Relaxed structures: amorphous Si68B26Mg6 oxide

A learned potential made each cell by melting and quenching, and DFT then relaxed it at 0 K.

A cell of the glass, with its volume free (B10Mg2O65Si24), relaxed in r2SCAN+rVV10:
101
Lattice="11.0551 0 0 0 11.0551 0 0 0 11.0551" pbc="T T T"
O 10.938 3.255 0.009
O 2.435 4.062 0.012
O 2.4 0.313 0.154
O 7.25 1.639 0.232
O 4.703 4.536 0.271
O 5.934 10.77 0.326
O 8.398 7.691 0.457
B 5.68 9.44 0.549
Si 9.723 4.18 0.563
O 10.146 9.343 0.749
B 8.875 8.804 1.036
B 1.787 0.534 1.429
O 8.639 3.391 1.461
O 0.57 11.01 1.529
Si 8.079 1.89 1.59
O 10.376 5.262 1.57
O 9.355 0.912 1.674
O 5.052 8.998 1.694
O 8.334 9.628 1.966
Si 9.909 10.484 2.032
O 2.414 1.234 2.405
O 7.08 1.699 2.802
B 10.603 5.126 2.92
Si 5.043 9.253 3.282
O 10.682 3.901 3.545
O 10.7 6.313 3.615
O 10.272 10.07 3.574
O 5.459 10.768 3.565
B 2.067 1.232 3.751
Si 6.001 1.219 3.861
O 4.789 2.253 3.935
O 3.597 8.937 3.978
O 5.962 8.146 4.095
O 8.478 7.7 4.159
O 1.475 0.123 4.308
O 10.282 1.411 4.434
O 2.322 2.32 4.526
O 6.765 4.911 4.703
Si 9.629 6.736 4.747
Si 10.955 11.017 4.69
Si 10.085 2.982 4.771
O 8.491 3.227 4.881
B 7.989 4.523 4.974
Mg 5.122 5.69 5.05
Si 3.796 2.743 5.147
Si 7.267 8.215 5.072
O 6.707 1.138 5.295
O 3.949 4.287 5.428
O 9.015 5.402 5.369
Si 3.236 8.741 5.544
O 1.713 8.268 5.706
O 7.427 9.689 5.661
O 10.286 7.59 5.948
O 4.112 7.379 6.106
O 10.891 3.149 6.178
O 10.762 10.424 6.213
Si 7.007 0.017 6.377
O 4.05 1.673 6.392
O 1.026 5.753 6.442
O 7.097 7.211 6.357
O 3.49 10.1 6.384
Si 0.684 7.332 6.541
B 0.963 2.588 6.72
O 1.079 1.279 7.072
O 2.01 3.392 7.065
Si 4.17 0.295 7.211
O 8.263 0.552 7.196
O 5.727 10.895 7.356
Si 0.265 0.005 7.616
Si 1.731 4.88 7.606
Si 4.004 6.922 7.724
Si 7.071 6.505 7.809
O 7.747 5.021 7.914
O 3.098 5.633 8.015
O 5.471 6.428 8.141
O 0.776 7.644 8.115
O 3.346 8.226 8.409
O 1.244 10.1 8.508
O 3.609 0.459 8.747
Si 8.654 0.942 8.691
O 10.209 0.423 8.764
O 8.525 2.554 8.854
Si 1.825 8.571 8.941
O 0.873 4.617 8.979
O 7.692 7.38 9.013
Si 7.966 4.037 9.212
O 1.651 2.109 9.556
O 7.704 0.042 9.684
O 6.489 3.902 9.884
Si 2.979 1.279 9.988
Si 1.184 3.546 10.163
O 8.983 4.743 10.279
O 1.727 8.492 10.49
O 4.047 2.352 10.586
Si 7.15 7.374 10.552
B 5.904 4.792 10.741
O 6.047 8.543 10.653
B 6.932 0.427 10.762
Mg 0.703 9.988 10.896
B 3.74 3.633 11.002
O 6.504 5.985 11.022

A cell of the glass, with its volume free (B8Mg2O62Si24), relaxed in r2SCAN+rVV10:
96
Lattice="10.7752 0 0 0 10.7752 0 0 0 10.7752" pbc="T T T"
O 8.148 10.336 0.092
O 2.731 10.451 0.114
B 8.149 2.802 0.305
Si 5.041 6.042 0.399
O 4.696 7.684 0.638
O 0.113 10.36 0.574
O 3.755 5.077 0.693
O 1.792 1.856 0.798
O 9.306 3.204 0.771
O 1.666 8.308 0.805
O 6.936 3.17 0.966
O 9.624 6.182 0.981
Si 2.225 5.38 1.143
Si 1.56 9.892 1.128
Si 9.365 10.043 1.082
O 1.089 4.246 1.458
O 6.153 5.68 1.49
O 9.332 8.489 1.455
B 9.193 7.214 1.878
B 4.828 8.273 1.902
Si 1.442 2.768 2.035
O 5.269 9.568 1.99
Si 6.605 4.255 2.129
Mg 9.81 4.368 2.159
O 9.214 0.211 2.368
O 4.455 1.282 2.548
O 2.258 6.172 2.535
O 1.815 10.251 2.694
O 0.084 2.386 2.819
O 2.682 3.072 3.004
O 5.335 3.727 3.01
O 7.879 4.671 3.031
O 4.469 7.547 2.994
O 8.725 6.933 3.088
Si 5.079 10.7 3.172
Si 9.782 1.297 3.388
Si 4.194 2.653 3.388
Si 3.112 6.942 3.655
O 6.423 0.38 3.92
O 8.482 2.074 3.927
B 8.514 5.73 3.868
O 9.858 5.027 4.122
O 2.203 8.16 4.155
Si 2.427 9.749 4.16
O 3.998 10.11 4.217
O 10.493 0.55 4.583
Si 7.355 1.351 4.841
O 3.466 5.973 4.893
O 4.144 2.478 5.001
O 7.986 6.073 5.144
B 10.215 5.277 5.43
O 1.789 10.344 5.504
O 6.633 2.59 5.566
O 0.162 6.444 5.646
O 5.681 7.09 5.709
O 8.014 0.363 5.901
Si 0.358 0.132 5.988
Si 4.52 6.052 6.135
Si 5.181 2.956 6.171
Si 7.249 7.055 6.173
O 5.009 4.545 6.445
O 7.881 8.545 6.369
O 9.948 4.432 6.492
B 0.953 6.609 6.732
O 10.152 9.829 6.691
O 0.496 1.451 6.909
O 1.754 7.696 6.901
Si 8.527 9.95 6.855
O 5.003 2.122 7.523
O 3.826 6.691 7.48
O 7.242 6.349 7.635
O 1.044 5.656 7.733
B 2.75 7.434 7.803
Si 10.616 4.57 7.986
B 0.752 1.899 8.167
O 8.23 10.507 8.337
O 3.848 10.551 8.342
O 0.447 3.185 8.513
Si 4.68 1.068 8.706
O 5.958 8.392 8.885
Si 6.684 7.01 9.019
O 1.331 1.084 9.09
O 2.607 7.936 9.12
O 9.69 5.195 9.166
O 5.994 0.522 9.525
Si 7.607 0.474 9.635
Mg 4.367 9.149 9.553
O 5.651 5.907 9.705
O 10.632 7.626 9.678
O 3.783 1.932 9.81
O 8.069 1.992 9.932
O 8.023 7.1 9.966
Si 9.493 6.499 10.104
Si 1.394 7.537 10.179
Si 2.44 1.18 10.253
O 1.589 6.004 10.586

A cell of the glass, with its volume free (B10Mg2O65Si24), relaxed in r2SCAN+rVV10:
101
Lattice="11.135 0 0 0 11.135 0 0 0 11.135" pbc="T T T"
O 4.941 4.916 0.032
Si 0.899 7.188 0.121
Si 0.982 10.067 0.067
O 10.543 6.631 0.332
O 7.187 2.071 0.431
Si 4.625 8.955 0.531
O 1.999 6.17 0.676
O 9.587 1.357 0.8
O 7.845 10.543 0.772
O 1.04 8.631 0.917
Si 0.006 1.406 1.143
O 2.536 3.575 1.141
Si 8.081 0.975 1.187
B 5.445 4.636 1.2
Si 3.794 2.571 1.319
O 8.541 7.994 1.311
O 6.029 8.655 1.292
O 0.56 10.999 1.348
Si 7.488 9.197 1.629
Si 2.011 4.972 1.728
O 3.512 9.308 1.725
O 5.087 3.418 1.825
O 6.298 5.476 1.937
O 0.479 4.737 2.23
O 0.329 2.147 2.527
O 3.554 1.554 2.581
O 7.933 1.081 2.794
Mg 0.257 9.235 2.936
O 2.912 5.32 3.05
B 3.368 9.234 3.048
O 7.656 9.591 3.203
O 5.635 0.006 3.311
Si 0.351 3.554 3.332
B 9.444 6.752 3.334
O 10.471 7.453 3.299
Si 6.775 5.69 3.44
O 8.433 5.957 3.432
O 2.193 9.812 3.633
Si 7.218 11.077 3.71
Si 4.52 1.071 3.789
O 4.214 8.622 3.886
B 2.86 4.369 4.064
O 6.259 7.046 4.129
O 10.396 10.285 4.129
O 10.153 3.823 4.186
O 1.703 3.638 4.266
O 5.38 2.285 4.427
O 6.324 4.449 4.356
B 5.228 3.645 4.49
B 2.357 10.795 4.66
O 3.57 0.264 4.82
O 3.975 4.127 4.786
Si 5.165 7.879 4.927
O 7.48 0.267 5.257
O 10.417 1.547 5.301
Si 10.86 11.12 5.376
Si 9.716 2.97 5.501
O 1.362 11.129 5.471
O 8.099 2.834 5.591
O 4.199 6.931 5.85
O 5.871 8.959 5.921
Si 7.445 1.521 6.292
O 10.337 3.702 6.787
O 10.389 10.646 6.867
O 5.971 1.673 6.972
O 1.896 7.762 7.102
Si 3.517 7.454 7.207
B 5.46 9.347 7.177
O 8.473 1.242 7.511
O 4.39 8.692 7.772
O 6.064 10.373 7.822
O 0.472 5.613 7.991
Si 9.672 0.328 8.055
Si 10.407 4.511 8.168
Si 5.623 0.741 8.273
Si 1.558 6.72 8.334
O 3.212 6.284 8.381
O 8.989 5.185 8.479
O 4.069 0.651 8.765
O 6.366 5.893 8.785
O 10.716 1.254 8.878
O 8.958 10.371 9.011
O 10.909 3.57 9.395
Si 7.609 5.145 9.395
O 6.463 1.327 9.506
B 11.106 2.26 9.708
O 7.364 3.548 9.701
O 1.178 7.474 9.697
B 9.642 9.473 9.747
Mg 4.789 6.246 9.843
O 9.115 8.235 9.935
B 6.995 2.359 10.226
O 10.882 9.851 10.216
Si 3.715 0.279 10.316
O 2.257 10.659 10.438
O 4.151 7.818 10.712
O 8.115 5.898 10.79
O 0.628 1.983 10.899
O 4.805 10.402 10.924
O 3.799 1.676 11.124
Si 9.036 7.148 11.133

A cell of the glass, with its volume free (B8Mg3O63Si24), relaxed in r2SCAN+rVV10:
98
Lattice="11.3386 0 0 0 11.3386 0 0 0 11.3386" pbc="T T T"
Si 2.388 6.819 0.04
Si 7.832 0.041 0.121
O 4.443 1.45 0.27
O 6.003 6.149 0.299
B 1.591 10.71 0.255
B 3.519 2.348 0.386
O 10.353 3.262 0.381
Mg 5.873 2.783 0.518
Mg 10.645 1.331 0.559
O 0.419 11.215 0.572
O 1.034 7.275 0.772
O 8.586 10.217 0.928
O 2.28 2.255 0.995
O 10.228 5.799 1.039
O 6.815 0.819 1.153
O 3.509 6.511 1.159
O 10.034 8.42 1.231
O 2.484 10.15 1.169
O 7.633 3.466 1.381
Si 10.97 7.151 1.537
Si 10.628 4.322 1.563
Si 5.046 6.29 1.601
B 9.135 9.296 1.752
O 0.86 4.282 2.003
Si 1.612 2.884 2.308
O 5.12 4.858 2.383
B 2.568 10.139 2.511
O 0.423 1.8 2.646
O 5.43 7.512 2.609
Si 6.738 1.131 2.75
O 5.607 2.339 2.86
Si 8.25 3.381 2.864
O 9.751 3.955 2.902
O 11.257 6.981 3.112
O 3.49 9.314 3.083
O 8.794 9.278 3.097
O 8.144 1.774 3.279
O 1.792 10.907 3.35
Si 5.673 3.864 3.528
O 6.351 11.105 3.472
O 2.61 3.003 3.566
O 10.453 11.167 3.581
Si 0.557 0.533 3.677
Si 4.586 8.356 3.74
O 7.226 4.154 3.889
Si 9.672 9.934 4.282
O 2.426 5.381 4.579
B 5.826 10.614 4.634
O 3.843 7.264 4.681
Si 11.298 7.407 4.656
O 5.532 9.279 4.689
Si 3.083 3.939 4.81
O 4.708 3.943 4.808
B 2.604 6.713 4.801
O 10.797 8.93 4.838
O 1.51 7.458 5.13
O 0.781 1.131 5.166
O 10.224 6.475 5.464
O 8.82 10.405 5.577
O 5.602 0.157 5.659
O 2.604 3.427 6.243
O 3.311 10.624 6.419
Si 0.544 0.69 6.703
B 9.85 6.865 6.725
Si 4.602 0.11 6.941
O 1.018 10.49 6.949
O 10.295 0.741 7.037
O 8.537 6.934 7.139
B 2.301 10.053 7.134
Si 9.228 10.855 7.099
O 4.084 1.582 7.392
Si 2.769 2.518 7.56
O 10.868 7.283 7.553
O 1.404 1.647 7.679
O 7.869 11.262 7.86
O 9.917 9.679 7.95
O 2.587 9.13 8.088
O 5.329 10.76 8.202
O 7.042 8.776 8.433
Si 7.94 7.437 8.596
Si 10.503 8.38 8.707
Si 6.805 10.359 8.707
O 2.864 3.451 8.869
O 7.108 6.244 9.242
O 4.684 5.313 9.498
O 9.237 7.773 9.537
O 0.442 8.622 9.61
Si 2.001 9.104 9.595
Si 3.38 4.487 9.988
Si 6.163 5.36 10.195
O 2.029 10.563 10.263
O 6.97 10.723 10.269
O 6.772 3.869 10.362
O 2.187 5.489 10.446
O 2.866 8.014 10.411
O 8.87 1.183 10.996
Mg 8.517 3.164 11.005
O 3.894 3.683 11.312

A cell of the glass, with its volume free (B10Mg2O65Si24), relaxed in r2SCAN+rVV10:
101
Lattice="11.1151 0 0 0 11.1151 0 0 0 11.1151" pbc="T T T"
O 10.77 4.978 0.145
B 5.195 5.932 0.142
O 6.209 5.007 0.201
O 4.185 9.011 0.218
O 10.178 1.754 0.585
O 2.841 4.13 0.637
O 5.88 2.463 0.743
Si 4.841 1.259 0.799
O 1.021 6.793 0.754
O 3.317 1.809 0.86
O 8.259 3.507 1.019
B 11.082 5.932 1.07
O 5.198 6.942 1.066
O 7.984 8.354 1.139
Si 6.672 3.801 1.205
B 4.321 8.101 1.303
B 2.833 2.986 1.367
B 1.65 7.616 1.617
Si 9.315 2.497 1.733
O 2.991 7.721 1.784
O 5.109 0.321 2.088
O 10.44 6.018 2.229
Mg 6.751 7.383 2.326
O 5.15 8.771 2.45
O 2.312 3.048 2.598
O 10.445 3.205 2.646
O 0.943 8.395 2.584
O 8.486 1.482 2.69
O 6.267 4.171 2.706
O 3.001 10.046 3.05
Si 4.625 10.214 3
O 7.989 5.831 3.08
Si 9.554 6.078 3.596
Si 2.153 8.806 3.627
B 6.8 5.096 3.657
O 5.761 6.249 3.811
Mg 10.46 9.139 3.96
Si 8.833 0.994 4.231
Si 2.477 2.876 4.172
O 9.607 10.745 4.218
Si 10.578 3.353 4.263
O 9.748 7.474 4.287
O 2.78 7.519 4.377
O 3.3 1.518 4.5
O 4.999 10.562 4.54
O 10.091 4.865 4.574
O 0.978 3.023 4.755
O 3.392 4.068 4.763
O 9.645 2.232 4.946
O 7.074 4.471 4.911
O 1.247 9.504 4.863
B 5.914 6.978 4.951
O 7.449 0.945 5.099
O 7.21 7.306 5.297
Si 4.168 0.533 5.442
O 4.91 7.361 5.791
Si 3.299 7.243 5.894
Si 3.577 4.377 6.332
O 3.072 10.892 6.346
O 5.226 1.262 6.42
Si 1.936 9.777 6.358
Si 6.851 1.368 6.521
Si 6.707 4.322 6.454
O 2.902 5.836 6.566
O 5.119 4.419 6.73
Si 7.649 7.104 6.835
O 2.642 8.397 6.817
O 7.222 2.876 6.996
O 2.835 3.196 7.167
O 9.177 7.34 7.249
O 7.303 5.589 7.303
O 0.753 10.28 7.32
O 6.811 8.322 7.525
O 7.368 0.312 7.668
B 10.922 9.536 7.954
O 9.653 10.035 8.053
B 3.021 2.67 8.414
O 0.12 8.284 8.404
Si 10.05 7.184 8.592
O 2.45 1.485 8.716
O 10.53 5.665 8.723
Si 8.491 10.925 8.686
Si 6.324 8.825 8.93
O 4.911 9.537 8.892
O 3.757 3.359 9.355
B 1.888 0.526 9.489
O 9.129 1.027 9.491
O 10.849 3.109 9.472
O 1.724 4.923 9.542
O 7.626 9.779 9.654
Si 0.142 4.657 9.754
O 2.579 10.499 9.819
O 0.588 0.625 9.913
O 9.266 7.617 9.963
O 6.603 7.673 10.038
Si 10.484 1.67 10.133
Si 3.146 4.58 10.228
Si 4.101 10.117 10.2
O 4.169 5.825 10.34
O 4.941 0.334 10.594
Si 7.995 8.244 10.709

A cell of the glass, with its volume free (B10Mg2O67Si25), relaxed in r2SCAN+rVV10:
104
Lattice="11.4776 0 0 0 11.4776 0 0 0 11.4776" pbc="T T T"
O 4.959 3.153 0.296
O 9.836 5.112 0.447
B 6.745 10.543 0.515
Si 8.274 5.545 0.561
O 4.934 5.719 0.762
Si 11.035 6.175 0.783
O 3.155 1.318 0.935
Si 4.376 9.168 0.902
O 3.127 10.199 0.95
O 7.988 10.856 0.995
Si 1.359 3.802 1.14
O 5.759 9.958 1.264
Si 11.423 1.132 1.418
O 0.773 5.285 1.368
Si 3.986 2.627 1.467
Si 2.715 0.023 1.789
O 0.41 2.63 1.755
O 2.83 3.719 1.81
O 10.594 7.353 1.784
O 3.89 7.916 1.781
O 1.067 0.036 2.021
O 10.023 0.738 2.106
O 7.961 5.751 2.148
Si 4.85 6.64 2.097
B 9.708 8.339 2.071
O 10.168 9.686 2.142
Si 9.038 10.926 2.212
O 6.235 7.399 2.284
O 8.395 8.196 2.255
B 7.54 7.1 2.662
O 4.829 2.16 2.768
O 3.361 0.084 3.273
O 4.412 5.712 3.317
Mg 0.388 10.054 3.4
O 1.425 8.53 3.527
O 8.244 10.981 3.597
O 5.955 11.378 3.605
Si 4.706 0.877 3.778
B 6.975 10.585 3.982
Mg 8.076 4.935 4.069
O 7.639 6.924 4.147
O 9.868 4.505 4.359
B 3.749 5.689 4.533
O 0.289 6.341 4.519
Si 1.458 7.466 4.697
O 9.354 8.831 4.704
O 6.778 9.429 4.695
O 2.854 6.646 4.83
O 6.666 4.231 5.039
Si 7.865 8.259 5.024
O 11.174 10.694 5.055
O 4.645 1.343 5.306
Si 10.831 5.297 5.31
O 4.056 4.699 5.424
Si 10.015 9.913 5.743
Si 5.501 4.311 6.086
O 1.244 8.175 6.146
B 5.615 1.709 6.227
O 0.333 4.35 6.239
O 6.713 0.892 6.399
O 9.945 6.13 6.445
O 8.831 10.766 6.441
O 7.949 7.867 6.605
O 5.442 2.875 6.896
O 10.432 8.73 6.946
Si 9.4 7.398 7.217
Si 7.83 0.196 7.327
O 5.693 5.458 7.252
B 0.516 8.452 7.269
O 10.781 2.275 7.452
Si 0.261 3.553 7.607
O 0.882 9.705 7.906
O 8.8 1.207 8.143
B 10.153 1.353 8.224
O 0.401 7.355 8.234
O 1.774 3.275 8.292
O 7.018 10.77 8.389
O 4.177 7.195 8.624
Si 5.402 6.076 8.676
O 9.198 7.184 8.799
O 3.464 9.898 8.842
O 10.903 0.537 9.035
O 11.293 4.402 8.988
Si 1.851 9.944 9.103
O 6.622 6.976 9.195
Si 3.772 8.437 9.523
Si 1.355 4.204 9.582
Si 1.015 6.998 9.645
B 7.144 10.289 9.647
O 1.991 5.706 9.692
O 5.102 4.915 9.773
Si 7.978 7.576 9.783
O 2.07 8.34 9.912
O 7.898 9.175 9.918
B 0.171 0.368 10.139
O 1.308 11.042 10.133
O 6.486 10.883 10.683
O 0.014 6.945 10.893
O 4.603 8.591 10.863
O 1.494 3.499 11.016
O 11.288 0.955 11.306
Si 5.555 4.581 11.292
O 8.202 6.965 11.256
O 7.188 4.524 11.404
